Relaxed structures from a DFT study of C on Si's site in SiGe (F-43m); an ordered alloy

They can include metastable forms, forms that only their symmetry keeps from distorting, and reference structures, such as a clean host or a free molecule. Many lattices were held, and may come from another functional. Learned potentials proposed many of the starting structures, and made any amorphous part.

A supercell with the defect (1 C, 108 Ge and 108 Si atoms), relaxed in r2SCAN:
217
Lattice="-0.0001 0 -16.6403 16.6402 0 0.0001 0 -16.6402 0" pbc="T T T"
Ge 0.008 -5.547 -16.63
Ge 5.542 -5.547 -16.638
Ge 11.093 -5.548 -16.637
Ge 2.774 -2.773 -16.636
Ge 8.306 -2.776 -16.637
Ge 13.88 -2.776 -16.631
Si 1.389 -15.253 -15.254
Si 6.925 -15.253 -15.253
Si 12.473 -15.245 -15.28
Si 4.158 -12.48 -15.254
Si 9.696 -12.475 -15.263
Si 15.261 -12.474 -15.261
Si 1.389 -9.705 -15.255
Si 6.926 -9.702 -15.259
Si 12.478 -9.705 -15.256
Si 9.704 -6.932 -15.253
Si 15.254 -6.933 -15.253
Si 12.484 -4.162 -15.254
Si 9.709 -1.388 -15.269
Si 4.153 -6.911 -15.232
Si 1.391 -4.152 -15.239
Si 6.918 -4.161 -15.245
Si 4.157 -1.385 -15.246
Si 15.264 -1.384 -15.244
Ge 2.772 -16.637 -13.859
Ge 8.345 -16.634 -13.892
Ge 0.001 -13.864 -13.871
Ge 5.541 -13.867 -13.859
Ge 11.097 -13.857 -13.887
Ge 2.77 -11.096 -13.864
Ge 8.314 -11.088 -13.872
Ge 13.874 -11.087 -13.874
Ge 0.009 -8.31 -13.867
Ge 5.542 -8.318 -13.868
Ge 11.093 -8.317 -13.868
Ge 8.315 -5.547 -13.868
Ge 13.871 -5.546 -13.866
Ge 5.546 -2.765 -13.852
Ge 11.088 -2.778 -13.878
Ge 13.833 -0.004 -13.9
Ge 2.786 -5.495 -13.814
Ge 0.015 -2.764 -13.842
Si 4.17 -15.27 -12.467
Si 9.723 -15.245 -12.502
Si 15.186 -15.232 -12.536
Si 1.392 -12.49 -12.47
Si 6.936 -12.479 -12.482
Si 12.47 -12.462 -12.498
Si 4.158 -9.707 -12.48
Si 9.696 -9.697 -12.486
Si 15.261 -9.699 -12.486
Si 1.392 -6.918 -12.472
Si 6.92 -6.925 -12.482
Si 12.484 -6.933 -12.482
Si 9.71 -4.166 -12.488
Si 15.255 -4.157 -12.477
Si 6.984 -1.387 -12.517
Si 12.464 -1.387 -12.494
Si 4.148 -4.067 -12.386
Si 1.398 -1.367 -12.442
Ge 16.515 -0.016 -11.171
Ge 5.637 -16.63 -11.144
Ge 2.78 -13.886 -11.075
Ge 13.838 -13.854 -11.107
Ge 8.359 -13.848 -11.112
Ge 0 -11.09 -11.096
Ge 5.541 -11.101 -11.094
Ge 11.097 -11.073 -11.104
Ge 2.775 -8.316 -11.092
Ge 8.307 -8.317 -11.095
Ge 13.88 -8.311 -11.096
Ge 11.087 -5.557 -11.098
Ge 0.015 -5.523 -11.083
Ge 5.547 -5.533 -11.085
Ge 8.335 -2.78 -11.1
Ge 13.835 -2.788 -11.107
Ge 11.088 0 -11.101
Ge 2.819 -2.601 -10.919
Si 1.122 -15.122 -9.837
Si 6.983 -15.225 -9.735
Si 12.462 -15.245 -9.715
Si 4.17 -12.492 -9.691
Si 9.723 -12.459 -9.716
Si 15.185 -12.424 -9.728
Si 1.389 -9.707 -9.708
Si 6.926 -9.707 -9.708
Si 12.472 -9.68 -9.715
Si 4.157 -6.925 -9.705
Si 9.708 -6.948 -9.709
Si 15.264 -6.924 -9.704
Si 6.985 -4.195 -9.71
Si 12.464 -4.173 -9.708
Si 1.396 -4.121 -9.685
Si 9.708 -1.387 -9.708
Si 15.193 -1.394 -9.714
Si 4.402 -1.215 -9.53
Ge 2.04 -16.633 -8.327
Ge 11.088 -13.859 -8.32
Ge 5.637 -13.816 -8.332
Ge 16.514 -13.788 -8.304
Ge 2.772 -11.101 -8.324
Ge 8.345 -11.069 -8.327
Ge 13.832 -11.06 -8.316
Ge 0.004 -8.322 -8.32
Ge 5.541 -8.32 -8.32
Ge 11.089 -8.32 -8.319
Ge 8.344 -5.572 -8.313
Ge 13.832 -5.581 -8.323
Ge 2.771 -5.54 -8.316
Ge 16.513 -2.852 -8.334
Ge 5.637 -2.829 -8.307
Ge 11.088 -2.781 -8.32
C 3.892 -0.004 -8.316
Ge 8.325 0 -8.32
Ge 13.829 -0.001 -8.319
Si 4.402 -15.428 -7.105
Si 1.397 -12.517 -6.953
Si 9.708 -15.252 -6.933
Si 15.193 -15.246 -6.926
Si 12.464 -12.467 -6.933
Si 6.985 -12.444 -6.933
Si 4.157 -9.714 -6.936
Si 9.709 -9.692 -6.932
Si 15.264 -9.717 -6.936
Si 12.472 -6.958 -6.926
Si 1.387 -6.934 -6.933
Si 6.925 -6.932 -6.933
Si 9.722 -4.18 -6.926
Si 15.185 -4.215 -6.912
Si 4.168 -4.148 -6.949
Si 6.981 -1.412 -6.907
Si 12.461 -1.395 -6.925
Si 1.123 -1.51 -6.811
Ge 2.818 -14.041 -5.719
Ge 0.015 -11.118 -5.556
Ge 5.546 -11.109 -5.556
Ge 2.779 -2.75 -5.57
Ge 16.513 -16.627 -5.469
Ge 8.336 -13.861 -5.54
Ge 13.835 -13.853 -5.532
Ge 11.088 -11.083 -5.542
Ge 2.774 -8.325 -5.547
Ge 8.306 -8.324 -5.545
Ge 13.88 -8.33 -5.544
Ge -0.001 -5.551 -5.544
Ge 11.095 -5.568 -5.536
Ge 5.54 -5.539 -5.546
Ge 8.358 -2.792 -5.529
Ge 13.835 -2.789 -5.532
Ge 5.636 -0.013 -5.492
Ge 11.088 -0.001 -5.539
Si 4.149 -12.575 -4.254
Si 1.395 -15.276 -4.199
Si 9.71 -12.473 -4.154
Si 15.255 -12.484 -4.163
Si 1.391 -9.721 -4.168
Si 6.918 -9.716 -4.159
Si 12.484 -9.706 -4.159
Si 4.158 -6.933 -4.161
Si 9.694 -6.943 -4.155
Si 15.26 -6.941 -4.154
Si 6.935 -4.16 -4.16
Si 1.391 -4.147 -4.173
Si 4.167 -1.371 -4.173
Si 6.985 -15.25 -4.125
Si 12.464 -15.253 -4.147
Si 12.466 -4.178 -4.142
Si 9.722 -1.394 -4.141
Si 15.184 -1.408 -4.105
Ge 0.015 -13.878 -2.797
Ge 5.547 -13.876 -2.787
Ge 11.087 -13.863 -2.762
Ge 2.786 -11.147 -2.826
Ge 8.315 -11.093 -2.773
Ge 13.871 -11.095 -2.774
Ge 0.008 -8.33 -2.773
Ge 5.542 -8.323 -2.773
Ge 11.093 -8.323 -2.772
Ge 8.313 -5.552 -2.768
Ge 13.873 -5.554 -2.766
Ge 2.77 -5.543 -2.777
Ge -0.001 -2.777 -2.77
Ge 5.54 -2.774 -2.781
Ge 11.096 -2.784 -2.752
Ge 2.771 -0.005 -2.78
Ge 13.832 -16.637 -2.739
Ge 8.344 -0.008 -2.748
Si 4.157 -15.256 -1.395
Si 9.708 -15.251 -1.373
Si 15.264 -15.256 -1.396
Si 1.392 -12.488 -1.402
Si 6.92 -12.478 -1.395
Si 12.484 -12.478 -1.387
Si 4.153 -9.729 -1.409
Si 9.704 -9.707 -1.388
Si 15.255 -9.707 -1.387
Si 1.388 -6.933 -1.387
Si 6.925 -6.937 -1.383
Si 12.478 -6.935 -1.385
Si 4.158 -4.159 -1.387
Si 9.694 -4.165 -1.377
Si 15.261 -4.166 -1.38
Si 1.387 -1.388 -1.387
Si 6.925 -1.387 -1.388
Si 12.472 -1.394 -1.362
Ge 2.775 -13.868 -0.004
Ge 8.306 -13.865 -0.003
Ge 13.88 -13.865 -0.009
Ge 0.009 -11.094 -0.01
Ge 5.542 -11.093 -0.002
Ge 11.093 -11.093 -0.003
Ge 2.778 -8.32 -0.001
Ge 8.319 -8.32 0
Ge 13.868 -8.321 0
Ge 0.004 0 0.001
Ge 5.541 0 0
Ge 11.089 -0.001 0
